Relaxed crystal structures

Ag2SnTeSe2 (Cmc21), relaxed in HSE06+D3:
{"group": "Cmc2_1", "cell": {"a": 12.65, "b": 7.489, "c": 7.179}, "sites": [["Ag", "8b", 0.1718, 0.1531, 0], ["Sn", "4a", 0, 0.3175, 0.4522], ["Te", "4a", 0, 0.3284, 0.8418], ["Se", "8b", 0.1681, 0.1689, 0.3608]]}

Ag2GeTeSe2 (Cmc21), relaxed in HSE06+D3:
{"group": "Cmc2_1", "cell": {"a": 12.28, "b": 7.365, "c": 6.993}, "sites": [["Ag", "8b", 0.1661, 0.1481, 0], ["Ge", "4a", 0, 0.3263, 0.4501], ["Te", "4a", 0, 0.3411, 0.8273], ["Se", "8b", 0.1609, 0.1822, 0.3684]]}

Cu2SnTeSe2 (Cmc21), relaxed in HSE06+D3:
{"group": "Cmc2_1", "cell": {"a": 12.063, "b": 7.048, "c": 6.772}, "sites": [["Cu", "8b", 0.1784, 0.1571, 0], ["Sn", "4a", 0, 0.3057, 0.4583], ["Te", "4a", 0, 0.311, 0.8693], ["Se", "8b", 0.1786, 0.1535, 0.3537]]}

Ag2SnTeS2 (Cmc21), relaxed in HSE06+D3:
{"group": "Cmc2_1", "cell": {"a": 12.252, "b": 7.268, "c": 7.027}, "sites": [["Ag", "8b", 0.1819, 0.1482, 0], ["Sn", "4a", 0, 0.312, 0.4409], ["Te", "4a", 0, 0.3229, 0.8363], ["S", "8b", 0.1653, 0.1677, 0.3538]]}

Ag2PbTeSe2 (Cmc21), relaxed in HSE06+D3:
{"group": "Cmc2_1", "cell": {"a": 12.828, "b": 7.53, "c": 7.246}, "sites": [["Ag", "8b", 0.1742, 0.1595, 0], ["Pb", "4a", 0, 0.3103, 0.4548], ["Te", "4a", 0, 0.3233, 0.8528], ["Se", "8b", 0.1725, 0.1592, 0.3582]]}

Ag2GeTeS2 (Cmc21), relaxed in HSE06+D3:
{"group": "Cmc2_1", "cell": {"a": 11.832, "b": 7.16, "c": 6.851}, "sites": [["Ag", "8b", 0.1753, 0.1461, 0], ["Ge", "4a", 0, 0.3169, 0.4378], ["Te", "4a", 0, 0.3398, 0.82], ["S", "8b", 0.1577, 0.1778, 0.3615]]}

Cu2GeTeSe2 (Cmc21), relaxed in HSE06+D3:
{"group": "Cmc2_1", "cell": {"a": 11.737, "b": 6.903, "c": 6.614}, "sites": [["Cu", "8b", 0.1744, 0.1577, 0], ["Ge", "4a", 0, 0.3121, 0.4562], ["Te", "4a", 0, 0.3254, 0.8526], ["Se", "8b", 0.1699, 0.1627, 0.3605]]}

Ag2SiTeS2 (Cmc21), relaxed in HSE06+D3:
{"group": "Cmc2_1", "cell": {"a": 11.621, "b": 7.115, "c": 6.767}, "sites": [["Ag", "8b", 0.1718, 0.1427, 0], ["Si", "4a", 0, 0.3181, 0.4352], ["Te", "4a", 0, 0.3484, 0.8114], ["S", "8b", 0.1538, 0.1845, 0.3647]]}

Cu2GeTeSe2 (Cmc21), relaxed in HSEsol:
{"group": "Cmc2_1", "cell": {"a": 11.802, "b": 6.937, "c": 6.635}, "sites": [["Cu", "8b", 0.1747, 0.1575, 0], ["Ge", "4a", 0, 0.3118, 0.4575], ["Te", "4a", 0, 0.3253, 0.8547], ["Se", "8b", 0.1697, 0.163, 0.3614]]}
